Relaxed structures: Fm-3m Rb2TeCl6(100) on P21 HfZrO4(001) [ferroelectric hafnia (100)]

1 cell of Rb2TeCl6(100) on 2 of HfZrO4(001), with [011] along [110]; the film is strained by −0.2% and −0.6% in the plane and +0.7% along its normal. The learned potential PET-MAD placed the film on the substrate, for up to three pairs of terminations. DFT then relaxed up to 6 Å on each side of the interface, with the rest of the substrate held and the rest of the film rigid, and the same atoms of each slab alone.

The interface (24 Cl, 16 Hf, 64 O, 8 Rb, 4 Te and 16 Zr atoms), relaxed in r2SCAN+rVV10:
132
Lattice="5.0394 5.0603 0 -5.0394 5.0603 0 0 0 56" pbc="T T F"
O -0.033 1.251 6.636
O -0.033 6.311 6.636
O -2.488 3.938 6.811
O 2.551 3.938 6.811
Zr -1.22 2.526 7.594
Zr -1.22 7.587 7.594
Zr -3.819 5.111 7.744
Zr 1.22 5.111 7.744
O -2.753 6.674 8.447
O 2.286 6.674 8.447
O -0.081 3.786 8.717
O -0.081 8.847 8.717
O -0.124 1.265 9.241
O -0.124 6.325 9.241
O -2.727 4.186 9.565
O 2.312 4.186 9.565
Hf 1.201 2.529 10.172
Hf 1.201 7.589 10.172
Hf -1.18 5.081 10.489
Hf 3.86 5.081 10.489
O -2.212 6.807 11.065
O 2.828 6.807 11.065
O 0.189 3.791 11.475
O 0.189 8.852 11.475
O 0.182 1.266 11.791
O 0.182 6.327 11.791
O -2.145 4.362 12.278
O 2.894 4.362 12.278
Zr -1.181 2.51 12.808
Zr -1.181 7.57 12.808
Zr -3.864 5.04 13.139
Zr 1.175 5.04 13.139
O -2.9 6.892 13.669
O 2.14 6.892 13.669
O -0.198 3.784 14.212
O -0.198 8.844 14.212
O -0.207 1.252 14.382
O -0.206 6.313 14.382
O -2.866 4.335 14.907
O 2.173 4.335 14.907
Hf 1.164 2.516 15.429
Hf 1.164 7.576 15.429
Hf -1.168 5.046 15.764
Hf 3.871 5.046 15.764
O -2.177 6.865 16.287
O 2.862 6.865 16.287
O 0.202 3.782 16.812
O 0.202 8.843 16.812
O 0.193 1.254 16.982
O 0.193 6.314 16.982
O -2.144 4.362 17.525
O 2.895 4.362 17.525
Zr -1.18 2.51 18.055
Zr -1.18 7.57 18.055
Zr -3.863 5.04 18.385
Zr 1.176 5.04 18.385
O -2.899 6.892 18.916
O 2.141 6.892 18.916
O -0.196 3.784 19.459
O -0.196 8.844 19.459
O -0.205 1.252 19.628
O -0.205 6.313 19.628
O -2.865 4.335 20.154
O 2.174 4.335 20.154
Hf 1.165 2.516 20.676
Hf 1.165 7.576 20.676
Hf -1.167 5.046 21.011
Hf 3.872 5.046 21.011
O -2.176 6.865 21.533
O 2.863 6.865 21.533
O 0.19 3.797 22.003
O 0.198 8.858 22.02
O 0.187 1.271 22.333
O 0.194 6.316 22.281
O -2.192 4.298 22.751
O 2.851 4.295 22.755
Zr -1.189 2.552 23.321
Zr -1.155 7.596 23.316
Zr 1.213 5.048 23.639
Zr -3.844 5.069 23.662
O 2.245 6.8 24.206
O -2.616 6.608 24.32
O -0.089 3.768 24.552
O -0.218 8.954 24.597
O -0.105 6.379 24.985
O -0.126 1.317 25.238
O -2.826 4.207 25.421
O 2.203 4.206 25.499
Hf 1.24 7.598 25.979
Hf -1.58 5.563 26.107
Hf 0.812 2.92 26.264
Hf 3.865 4.998 26.321
O 2.488 6.473 26.968
O -2.689 6.859 27.032
O -0.418 4.265 27.151
O -0.046 8.602 27.159
Cl -0.095 1.251 28.527
Rb -2.516 3.48 29.183
Te -0.036 0.99 31.32
Cl -2.553 6.028 31.443
Cl -0.032 8.587 31.41
Cl -0.045 3.509 31.502
Cl 2.48 6.061 31.469
Cl -0.028 0.955 33.764
Rb 2.491 3.509 33.818
Rb -2.558 3.515 33.886
Cl -0.038 6.061 33.889
Cl 0.051 3.51 36.417
Cl -2.573 5.97 36.415
Te -0.035 6.05 36.416
Cl 2.502 6.137 36.414
Cl -0.116 8.589 36.416
Cl -0.035 0.99 38.978
Rb -2.553 3.523 38.969
Rb 2.486 3.524 38.968
Cl -0.035 6.052 38.959
Te -0.035 0.99 41.521
Cl -0.116 3.529 41.522
Cl 2.466 5.97 41.521
Cl -2.538 6.137 41.52
Cl 0.051 8.57 41.522
Rb 2.487 3.522 44.036
Cl -0.033 0.991 44.074
Rb -2.553 3.521 44.12
Cl -0.029 6.053 44.181
Cl 0.02 3.503 46.592
Cl -2.578 6.027 46.618
Cl 2.51 6.07 46.633
Cl -0.096 8.591 46.603
Te -0.035 6.052 46.718
Rb 2.468 3.51 48.723
Cl -0.044 6.048 49.318

The strained slab of Fm-3m Rb2TeCl6(100) alone (24 Cl, 8 Rb and 4 Te atoms), relaxed in r2SCAN+rVV10:
36
Lattice="5.0394 5.0603 0 -5.0394 5.0603 0 0 0 34.56" pbc="T T F"
Cl -0.032 6.035 6.963
Rb -2.556 3.499 7.525
Cl -0.068 3.49 9.649
Cl -2.586 6.026 9.629
Te -0.042 6.036 9.558
Cl 2.503 6.045 9.644
Cl -0.015 8.582 9.644
Rb 2.478 3.504 12.117
Cl -0.048 6.038 12.089
Cl -0.04 0.974 12.183
Rb -2.559 3.505 12.202
Te -0.042 0.975 14.725
Cl 0.039 3.514 14.725
Cl -2.543 5.954 14.725
Cl 2.461 6.122 14.724
Cl -0.128 8.555 14.726
Cl -0.043 0.976 17.269
Rb -2.563 3.507 17.278
Rb 2.476 3.509 17.278
Cl -0.042 6.035 17.287
Cl -0.128 3.495 19.832
Te -0.042 6.035 19.831
Cl 2.496 5.954 19.83
Cl -2.579 6.122 19.829
Cl 0.039 8.574 19.831
Rb 2.475 3.506 22.346
Rb -2.564 3.506 22.43
Cl -0.044 6.036 22.383
Cl -0.048 0.978 22.49
Cl 0.019 3.516 24.912
Cl -2.539 6.012 24.927
Cl 2.452 6.055 24.943
Cl -0.098 8.548 24.902
Te -0.042 0.976 25.027
Rb 2.494 3.494 27.032
Cl -0.034 0.973 27.627

The interface (24 Cl, 16 Hf, 64 O, 8 Rb, 4 Te and 16 Zr atoms), relaxed in r2SCAN+rVV10:
132
Lattice="5.0394 5.0603 0 -5.0394 5.0603 0 0 0 56" pbc="T T F"
O 0.007 1.216 6.619
O 0.007 6.276 6.619
O -2.554 3.902 6.809
O 2.485 3.902 6.809
Hf 1.207 2.496 7.548
Hf 1.207 7.556 7.548
Hf -1.23 5.092 7.731
Hf 3.81 5.092 7.731
O -2.33 6.633 8.415
O 2.71 6.633 8.415
O 0.101 3.769 8.656
O 0.101 8.83 8.656
O 0.096 1.246 9.202
O 0.096 6.306 9.202
O -2.263 4.206 9.544
O 2.776 4.206 9.544
Zr -1.208 2.51 10.159
Zr -1.208 7.57 10.159
Zr -3.85 5.065 10.45
Zr 1.189 5.065 10.45
O -2.867 6.83 11.04
O 2.172 6.829 11.04
O -0.178 3.786 11.474
O -0.178 8.846 11.474
O -0.197 1.26 11.778
O -0.196 6.321 11.778
O -2.868 4.335 12.256
O 2.172 4.335 12.256
Hf 1.163 2.516 12.778
Hf 1.163 7.576 12.778
Hf -1.169 5.046 13.114
Hf 3.87 5.046 13.114
O -2.179 6.865 13.636
O 2.861 6.865 13.636
O 0.201 3.782 14.161
O 0.201 8.843 14.161
O 0.192 1.254 14.331
O 0.192 6.314 14.331
O -2.145 4.362 14.874
O 2.894 4.362 14.874
Zr -1.181 2.51 15.404
Zr -1.181 7.57 15.404
Zr -3.864 5.04 15.735
Zr 1.175 5.04 15.735
O -2.9 6.892 16.265
O 2.14 6.892 16.265
O -0.198 3.784 16.808
O -0.198 8.844 16.808
O -0.207 1.252 16.978
O -0.206 6.313 16.978
O -2.866 4.335 17.503
O 2.173 4.335 17.503
Hf 1.164 2.516 18.025
Hf 1.164 7.576 18.025
Hf -1.168 5.046 18.361
Hf 3.871 5.046 18.361
O -2.177 6.865 18.883
O 2.862 6.865 18.883
O 0.202 3.782 19.408
O 0.202 8.843 19.408
O 0.193 1.254 19.578
O 0.193 6.314 19.578
O -2.144 4.362 20.121
O 2.895 4.362 20.121
Zr -1.18 2.51 20.651
Zr -1.18 7.57 20.651
Zr -3.863 5.04 20.981
Zr 1.176 5.04 20.981
O -2.899 6.892 21.512
O 2.141 6.892 21.512
O -0.189 3.797 22.005
O -0.178 8.855 21.991
O -0.213 1.25 22.275
O -0.196 6.33 22.336
O -2.812 4.279 22.733
O 2.219 4.269 22.733
Hf 1.142 2.54 23.279
Hf 1.183 7.621 23.281
Hf 3.832 5.045 23.627
Hf -1.189 5.079 23.652
O 2.742 6.761 24.183
O -2.437 6.615 24.267
O 0.128 8.841 24.53
O 0.227 3.886 24.557
O 0.084 1.321 24.928
O 0.092 6.358 25.2
O -2.182 4.237 25.397
O 2.871 4.238 25.46
Zr -1.27 2.524 25.964
Zr -3.471 5.578 26.078
Zr -0.802 7.979 26.247
Zr 1.167 4.972 26.284
O 2.501 6.488 26.97
O -2.379 6.901 27.004
O 0.051 3.51 27.139
O 0.422 9.332 27.151
Cl 0.035 6.278 28.543
Rb -2.586 3.451 29.198
Te -0.037 6.039 31.326
Cl -0.041 3.512 31.419
Cl -2.561 6.019 31.437
Cl 2.489 6.046 31.483
Cl -0.025 8.56 31.504
Rb 2.474 3.497 33.828
Cl -0.052 6.008 33.772
Cl -0.032 0.986 33.898
Rb -2.555 3.503 33.895
Te -0.038 0.977 36.426
Cl 0.044 3.516 36.426
Cl -2.539 5.956 36.425
Cl 2.465 6.124 36.424
Cl -0.123 8.557 36.427
Cl -0.038 0.978 38.969
Rb -2.559 3.51 38.979
Rb 2.481 3.511 38.978
Cl -0.037 6.037 38.988
Cl -0.123 3.497 41.532
Te -0.038 6.037 41.531
Cl 2.501 5.956 41.531
Cl -2.574 6.124 41.53
Cl 0.044 8.576 41.531
Rb 2.48 3.509 44.046
Rb -2.559 3.508 44.13
Cl -0.04 6.038 44.084
Cl -0.043 0.98 44.191
Cl 0.023 3.518 46.613
Cl -2.534 6.014 46.628
Cl 2.457 6.057 46.643
Cl -0.093 8.55 46.602
Te -0.037 0.978 46.728
Rb 2.499 3.497 48.733
Cl -0.029 0.975 49.328
